Relaxed structures from a DFT study of an N vacancy near the interface of Si3N4 on the polar faces of Al0.25Ga0.75N

They can include metastable forms and reference structures, such as a clean host or a free molecule. Learned potentials proposed many of the starting structures, and made any amorphous part.

A periodic cell (Al40Ga110H42N291Si100, charge -2, net moment 1 μB), relaxed in HSE06:
583
Lattice="11.0371 11.4701 0 -11.9201 11.4701 0 -0.3003 -0.2072 23.7841" pbc="T T T"
H -4.101 10.267 0.041
H 7.405 10.317 0.017
N 9.741 12.668 0.436
N 0.025 6.658 0.524
N -1.638 12.665 0.475
N -0.365 18.115 0.545
N -2.355 4.435 0.681
N -2.672 15.9 0.69
N 0.617 3.589 0.807
N 2.142 8.921 0.842
N -0.888 9.692 0.838
N -7.098 11.023 0.82
N 4.327 11.072 0.772
N -4.724 13.402 0.824
N 6.56 13.452 0.799
N 3.404 14.177 0.839
N 0.348 15.001 0.845
N 5.627 16.502 0.771
N -5.708 16.56 0.788
N -1.317 21.161 0.838
N -3.166 7.376 0.935
N -6.206 8.023 0.945
N 5.288 8.058 0.917
N -3.554 18.873 0.933
N 1.721 20.355 0.868
Ga 2.597 4.073 1.044
N 3.13 5.882 0.964
N -3.955 10.398 1.029
N 7.514 10.427 1.012
N 1.24 11.886 0.972
N 2.677 17.271 0.978
N -10.229 11.844 1.068
Al 0.467 1.696 1.177
Ga 8.331 13.964 1.207
Ga -1.332 7.872 1.335
Al -2.191 10.981 1.331
Al 9.295 10.994 1.317
Ga -3.041 13.978 1.278
Ga -1.736 19.349 1.348
Ga -0.568 4.912 1.4
Al 4.816 6.263 1.435
Ga 1.787 7.068 1.352
Al 0.866 10.195 1.431
Ga -5.322 11.741 1.428
Ga 6.128 11.739 1.406
Ga -8.484 12.385 1.4
Ga 2.963 12.355 1.45
Al 0.019 13.152 1.359
Ga -6.088 14.608 1.361
Ga 5.263 14.659 1.394
Ga -0.915 16.363 1.409
Ga 1.376 18.521 1.39
Ga -3.665 5.583 1.454
Ga 7.026 8.64 1.545
Ga -7.544 9.315 1.523
Ga 3.927 9.317 1.49
Ga 2.166 15.561 1.472
Ga -4.007 17.073 1.464
Al 4.333 17.738 1.48
Al 0.437 21.634 1.458
Ga -4.472 8.631 1.57
N 0.372 1.763 3.197
N -2.674 2.519 3.239
N 2.621 4.03 3.224
N 9.255 10.94 3.239
N -0.515 4.866 3.312
N -1.364 7.851 3.299
N 0.886 10.077 3.339
N -2.217 10.947 3.252
N -0.043 13.228 3.281
N -3.06 14 3.289
N -6.181 14.788 3.343
N -0.913 16.325 3.324
N -1.786 19.316 3.309
N -3.647 5.552 3.38
N -6.636 6.328 3.398
N 4.87 6.326 3.359
N 1.74 7.117 3.354
N -7.554 9.316 3.449
N 3.921 9.316 3.418
N -5.349 11.674 3.384
N 6.109 11.671 3.363
N -8.382 12.426 3.38
N 3.084 12.422 3.396
N 5.239 14.792 3.36
N 2.163 15.522 3.42
N -4.038 17.029 3.387
N 1.321 18.58 3.39
N 0.443 21.52 3.358
N -4.509 8.615 3.478
N 6.978 8.617 3.457
Ga 0.862 3.52 3.845
Al 3.062 5.792 3.794
Ga -10.213 11.937 3.82
Ga -1.337 1.262 3.902
Ga -2.259 4.283 3.941
Ga -0.908 9.647 3.936
Ga 1.276 11.913 3.92
Ga -4.873 13.484 3.922
Ga 6.584 13.481 3.912
Ga -7.985 14.247 3.898
Al 2.621 17.297 3.935
Ga -1.349 21.126 3.939
Ga -0.016 6.61 3.983
Ga -3.128 7.341 3.986
Al -6.241 8.079 4.033
Al 5.241 8.069 4.003
Al 2.163 8.843 3.989
Ga -3.994 10.438 3.979
Ga 7.485 10.44 3.963
Ga 4.376 11.133 4.031
Ga -7.103 11.154 4.027
Ga -1.779 12.714 3.961
Ga 3.489 14.221 3.996
Ga 0.391 14.992 3.976
Ga -2.675 15.769 3.971
Al -5.789 16.522 3.95
Al 5.663 16.523 3.986
Ga -0.445 18.087 4.006
Ga -3.559 18.822 3.985
Al 1.726 20.323 4.016
N 3.015 5.832 5.783
N -10.207 11.934 5.849
N -5.786 16.513 5.847
N -1.362 1.231 5.873
N 0.801 3.548 5.854
N -2.214 4.298 5.897
N -5.357 5.039 5.872
N -0.016 6.56 5.937
N -3.125 7.358 5.925
N -6.265 8.125 5.913
N 5.212 8.125 5.887
N -9.292 8.848 5.916
N 2.184 8.847 5.894
N -0.923 9.649 5.891
N -4.03 10.453 5.935
N 7.441 10.455 5.92
N 1.274 11.927 5.899
N -1.795 12.694 5.914
N -4.901 13.425 5.906
N 6.562 13.425 5.895
N -8 14.228 5.88
N 3.472 14.217 5.94
N 0.355 15.012 5.934
N -2.641 15.773 5.922
N 2.575 17.31 5.864
N -3.563 18.834 5.924
N -1.368 21.122 5.891
N -7.084 11.129 5.987
N 4.388 11.124 5.986
N -0.452 18.03 5.958
Ga 0.413 1.747 6.504
Ga -2.696 2.494 6.495
Ga 2.588 4.048 6.465
Al -0.469 4.791 6.485
Ga -3.586 5.553 6.497
Ga -6.687 6.318 6.524
Ga 4.779 6.306 6.476
Al 1.747 7.077 6.458
Ga -1.344 7.868 6.533
Ga -4.482 8.644 6.511
Ga 6.991 8.644 6.497
Al -7.563 9.37 6.525
Al 3.913 9.357 6.513
Ga 0.853 10.138 6.545
Ga -10.625 10.163 6.525
Ga 9.231 10.925 6.53
Al -5.351 11.684 6.53
Al 6.125 11.681 6.524
Ga -8.452 12.446 6.515
Ga -3.136 13.968 6.517
Ga -6.237 14.726 6.502
Ga 5.248 14.723 6.533
Ga 2.148 15.519 6.529
Al -0.915 16.273 6.535
Ga -4.03 17.029 6.494
Al 1.3 18.566 6.501
Ga -1.788 19.348 6.539
Ga -2.246 10.913 6.552
Ga 3.033 12.428 6.562
Ga -0.032 13.204 6.566
N -2.712 2.499 8.445
N 2.623 4.005 8.449
N -0.474 4.784 8.395
N -3.641 5.552 8.436
N 1.74 7.087 8.361
N 6.954 8.623 8.446
N -7.542 9.33 8.418
N 3.932 9.323 8.408
N -5.369 11.685 8.439
N 6.105 11.683 8.432
N -0.913 16.258 8.431
N -4.082 17.022 8.434
N 1.298 18.563 8.391
N 0.428 1.702 8.497
N -6.64 6.313 8.485
N 4.833 6.308 8.453
N -1.361 7.907 8.477
N -4.521 8.626 8.458
N -10.621 10.192 8.508
N 0.858 10.185 8.522
N -2.255 10.911 8.507
N 9.221 10.915 8.488
N -8.485 12.473 8.499
N 2.994 12.467 8.528
N -0.01 13.167 8.539
N -3.149 13.969 8.463
N -6.278 14.751 8.474
N 5.201 14.751 8.494
N 2.183 15.475 8.492
N -1.803 19.379 8.482
Ga -2.264 4.307 9.012
Ga -0.025 6.593 9.009
Ga -3.154 7.357 9.016
Al -6.245 8.09 9.031
Al 5.229 8.079 9.014
Ga -2.711 15.779 9.027
Al -5.808 16.498 9.034
Ga -0.469 18.073 9.029
Ga -3.598 18.828 9.011
Ga -1.375 1.237 9.088
Ga 0.858 3.513 9.101
Al -5.361 5.03 9.053
Ga 3.031 5.804 9.07
Ga 2.164 8.845 9.098
Ga -9.315 8.862 9.101
Ga -4.043 10.409 9.091
Ga 7.437 10.405 9.075
Ga -7.16 11.14 9.053
Ga 4.322 11.126 9.057
Al -10.191 11.929 9.138
Ga -1.821 12.702 9.114
Ga -4.933 13.47 9.086
Ga 6.551 13.464 9.084
Al -8.014 14.228 9.077
Al 3.468 14.224 9.104
Ga 0.415 14.983 9.136
Ga 2.592 17.284 9.096
Ga -0.907 9.687 9.193
Al 1.289 11.917 9.168
Ga -1.348 21.167 9.179
N -2.279 4.312 10.94
N -5.347 4.998 10.948
N -0.018 6.636 10.939
N -3.135 7.381 10.926
N -6.265 8.084 10.92
N 5.209 8.074 10.907
N -5.791 16.466 10.934
N -3.577 18.847 10.921
N -1.408 1.293 11.037
N 2.963 5.835 11.025
N 7.431 10.404 11.042
N -7.21 11.048 10.999
N 4.268 11.038 11
N -8.016 14.236 10.986
N 3.466 14.231 11.005
N -2.72 15.779 10.952
N 2.527 17.311 11.044
N -0.457 18.11 10.953
N 0.822 3.495 11.108
N -9.299 8.806 11.072
N 2.176 8.798 11.072
N -4.049 10.412 11.058
N -10.232 11.921 11.065
N 1.251 11.916 11.092
N -1.847 12.761 11.059
N 6.598 13.444 11.057
N -4.882 13.45 11.064
N 0.384 14.964 11.133
N -0.919 9.75 11.215
N -1.36 21.223 11.204
Ga -0.507 4.86 11.517
Ga 4.78 6.259 11.549
Ga -0.949 16.332 11.525
Al 0.358 1.706 11.624
Al -2.691 2.577 11.56
Ga -3.613 5.619 11.577
Ga -6.691 6.271 11.563
Ga -1.38 7.894 11.604
Ga -4.496 8.595 11.569
Ga 6.978 8.587 11.557
Al -7.552 9.266 11.597
Al 3.924 9.254 11.592
Ga -5.458 11.64 11.604
Ga 6.026 11.631 11.588
Al -0.082 13.174 11.648
Al -3.133 14.046 11.576
Ga -6.254 14.697 11.625
Ga 5.233 14.696 11.629
Ga -4.059 17.084 11.572
Ga -1.823 19.37 11.599
Al 1.666 7.064 11.67
Ga 9.131 11.025 11.74
Ga -8.448 12.437 11.691
Ga 3.04 12.43 11.7
Al 1.229 18.544 11.676
Ga 2.603 4.052 11.775
Ga -2.348 11.024 11.76
Ga 2.167 15.526 11.784
Ga -10.532 10.121 11.854
Ga 0.944 10.11 11.867
H 0.246 1.508 13.205
H -0.195 12.976 13.226
H -8.247 12.589 13.272
H 3.276 12.591 13.286
N -2.559 2.946 13.365
N -0.696 5.195 13.446
N 6.956 8.261 13.443
N -5.838 11.505 13.439
N 5.642 11.486 13.42
N -2.98 14.412 13.382
N -1.129 16.667 13.45
N -3.411 5.771 13.494
N -6.471 6.105 13.463
N 4.993 6.087 13.45
N 1.372 7.151 13.543
N -1.504 7.811 13.498
N -4.513 8.28 13.457
N 4.037 8.676 13.547
N -3.853 17.227 13.488
N 0.937 18.633 13.547
N -1.948 19.276 13.491
N -7.43 8.688 13.553
N 2.929 4.271 13.66
N -6.367 14.609 13.742
N 5.122 14.607 13.733
N 2.504 15.754 13.661
N -9.899 9.84 13.802
N 1.557 9.826 13.82
N -2.914 11.477 13.818
N 8.559 11.47 13.793
H -0.032 4.532 13.874
Si -2.341 4.563 13.92
H -7.227 9.621 13.943
H 4.247 9.607 13.94
Si -2.772 16.031 13.925
H -0.466 16.004 13.878
Si -3.1 7.414 14.015
Si -6.003 7.619 14.05
Si 5.464 7.599 14.034
H -5.399 14.869 13.956
H 6.092 14.855 13.953
Si -3.545 18.87 13.999
Si -0.234 6.836 14.117
Si -0.67 18.309 14.11
Si -7.396 16.116 14.227
Si 4.103 16.124 14.221
H 0.439 2.651 14.296
Si 2.363 8.338 14.315
H 9.307 10.984 14.341
H 0.008 14.12 14.309
Si 1.931 19.822 14.315
H -2.177 10.985 14.372
Si 5.15 12.815 14.448
Si -4.538 11.205 14.507
Si 6.94 11.186 14.488
Si -6.319 12.834 14.478
Si 8.38 13.192 14.543
Si -3.087 13.201 14.573
N 0.536 3.389 15.001
N 0.108 14.864 15.007
Si 2.153 3.906 15.131
Si -10.576 10.61 15.098
Si 0.883 10.598 15.118
N 6.806 12.854 15.143
Si 1.726 15.384 15.127
N -4.664 12.873 15.161
N -10.397 12.279 15.385
N 1.073 12.27 15.381
N -0.82 10.652 15.537
N -1.248 22.115 15.478
N -2.298 4.307 15.586
N -2.72 15.786 15.592
N -1.39 1.835 15.722
N 5.653 7.642 15.743
N -3.041 7.866 15.722
N -8.58 14.221 15.727
N 2.915 14.216 15.705
N -3.487 19.309 15.704
N -5.813 7.679 15.761
N -4.906 10.207 15.817
N 6.562 10.168 15.782
N 4.197 11.941 15.761
N -7.276 11.965 15.787
N -1.821 13.312 15.762
N -0.416 6.787 15.867
N -0.846 18.252 15.857
Si -0.881 3.452 16.014
N 2.781 8.036 16.005
N -8.69 8.06 16.007
Si -1.308 14.931 16.026
N -7.26 16.311 15.961
N 4.247 16.309 15.953
Si -0.115 0.802 16.096
Si -0.549 12.278 16.141
Si 2.567 12.655 16.142
H -2.459 5.098 16.193
Si -8.917 12.663 16.178
H -2.891 16.571 16.204
N 1.911 5.255 16.254
Si -4.468 8.611 16.309
Si 6.999 8.57 16.281
N 1.496 16.734 16.251
N -10.219 10.025 16.741
Si -2.138 19.042 16.733
Si -1.698 7.584 16.756
Si 4.345 7.915 16.752
Si -7.132 7.953 16.754
N 1.261 10.014 16.754
Si -6.234 10.897 16.81
Si 5.235 10.859 16.771
Si 4.072 14.819 16.845
H 5.939 13.514 16.922
Si -7.426 14.825 16.871
Si 0.456 5.744 17.011
H -5.528 13.554 17.012
Si 0.039 17.229 17.005
Si 3.393 5.392 17.077
Si 2.986 16.876 17.063
Si -0.841 21.666 17.11
Si -0.388 10.2 17.159
N -7.269 9.597 17.386
N 4.209 9.568 17.372
N -0.446 4.214 17.456
Si 2.481 9.145 17.453
Si -8.996 9.181 17.464
N -0.856 15.688 17.466
N 5.224 13.831 17.58
N -6.28 13.858 17.629
H -4.699 6.088 17.697
H -5.126 17.504 17.694
N -0.204 0.31 17.798
N -1.209 8.92 17.792
N -9.341 12.833 17.83
N 2.129 12.834 17.785
N -1.642 20.377 17.75
N -2.107 6.433 17.947
N -0.6 11.788 17.864
N -2.534 17.895 17.931
N 4.017 6.7 17.966
N 7.012 8.735 17.992
N -4.439 8.798 18.023
N 6.349 11.582 18.02
N 3.591 18.19 17.956
N 3.446 4.009 18.084
N -5.172 11.617 18.088
N 3.03 15.48 18.058
H -9.868 12.083 18.249
H 1.584 12.092 18.195
H 8.23 13.667 18.273
N 0.57 6.736 18.444
N 0.149 18.236 18.431
Si -4.003 17.456 18.646
Si -3.587 6.029 18.66
Si 7.299 10.329 18.703
N -1.943 2.219 18.804
Si -4.167 10.398 18.751
H -3.269 13.644 18.793
Si 2.212 14.205 18.798
Si -1.49 3.893 18.877
Si -9.237 14.19 18.876
Si -1.868 15.367 18.9
Si 5.43 12.755 19.018
N -2.274 13.689 18.976
Si 9.784 12.158 19.146
Si -6.136 12.796 19.096
N -3.176 4.464 19.21
Si -0.939 6.496 19.241
N 2.079 8.83 19.189
N -9.387 8.875 19.205
N 8.904 10.64 19.249
N -3.572 15.898 19.194
Si -1.365 17.992 19.215
Si -1.574 12.158 19.28
N -2.536 10.688 19.351
Si -1.844 20.775 19.448
Si -1.409 9.297 19.492
Si 6.464 8.1 19.573
Si -5.025 8.161 19.591
Si 4.245 6.25 19.696
Si 3.8 17.779 19.685
Si 1.574 7.242 19.795
N 4.516 11.403 19.816
N 0.844 14.509 19.831
Si 1.139 18.765 19.791
N 1.338 3.001 19.939
N -0.582 4.944 19.916
N -7.018 11.448 19.927
N -0.996 16.462 19.925
N -8.029 13.766 20.001
N 3.353 13.758 19.975
N 4.926 16.394 20.028
N 2.53 5.844 20.146
N -4.025 6.893 20.105
N 4.862 7.904 20.134
N -6.629 7.955 20.142
N -6.51 16.373 20.066
N 2.092 17.351 20.122
N -4.428 18.328 20.093
N -2.038 19.255 20.148
N -1.616 7.771 20.169
N 6.597 9.733 20.157
N -4.877 9.786 20.191
N 5.918 13.978 20.226
Si -4.432 4.089 20.298
N -5.497 13.963 20.278
Si -4.81 15.532 20.315
N -0.056 9.885 20.436
Si 1.691 10.055 20.424
N -9.83 11.829 20.44
N 1.676 11.785 20.357
N -0.504 21.383 20.395
Si 1.086 4.62 20.507
Si -9.787 10.109 20.456
Si 0.671 16.144 20.468
Si 4.412 14.848 20.617
Si 4.755 9.722 20.655
Si -6.737 9.796 20.703
Si 3.308 12.196 20.659
Si -7.004 14.842 20.738
N -0.691 0.912 20.787
Si -8.216 12.274 20.83
Si 0.922 1.542 20.943
Si 0.673 13.071 20.908
H -0.898 22.208 20.863
H -0.407 10.701 20.952
N -0.938 12.398 21
Si -2.821 7.385 21.328
Si -3.23 18.85 21.312
H -0.318 19.711 21.344
N 0.655 7.327 21.394
H 0.107 8.184 21.351
N 0.246 18.862 21.399
N 3.112 9.885 21.519
N -8.37 9.939 21.583
Si -4.241 10.116 21.787
Si 7.232 10.087 21.752
N -4.242 4.401 22.032
N 7.887 11.723 22.005
N -4.496 15.828 22.032
N -3.534 11.753 22.065
N 0.687 4.761 22.194
N -1.988 6.035 22.214
N 8.179 8.742 22.157
N -3.302 8.759 22.176
N 5.504 10.129 22.247
N 0.338 16.312 22.184
N -2.344 17.528 22.22
Si -1.693 1.263 22.293
N -1.619 3.056 22.318
N -5.957 10.176 22.286
N 3.611 12.404 22.334
N 4.011 15.12 22.268
H -6.174 6.164 22.426
H 5.593 6.205 22.409
H 7.096 12.264 22.363
Si -2.086 12.721 22.397
N 1.219 13.761 22.398
N -1.778 14.506 22.392
N -7.265 15.152 22.381
N 0.911 1.906 22.546
Si -0.211 6.205 22.5
H -4.308 12.288 22.479
N -7.88 12.498 22.506
Si -0.59 17.732 22.504
Si -2.642 4.425 22.689
Si -2.909 15.891 22.696
Si 4.041 10.82 22.806
Si -6.042 16.285 22.828
Si 5.236 16.256 22.801
Si 0.103 3.29 22.871
Si -7.423 10.873 22.871
Si 2.965 13.872 22.904
Si -0.059 14.829 22.904
Si -8.052 13.984 23.536
H 1.909 8.705 23.607
H -1.231 9.471 23.6
H 1.493 20.158 23.632
H -1.642 20.945 23.6
H -3.526 7.329 23.711
H -6.481 7.88 23.711
H 5.02 7.9 23.682
H -3.915 18.813 23.707
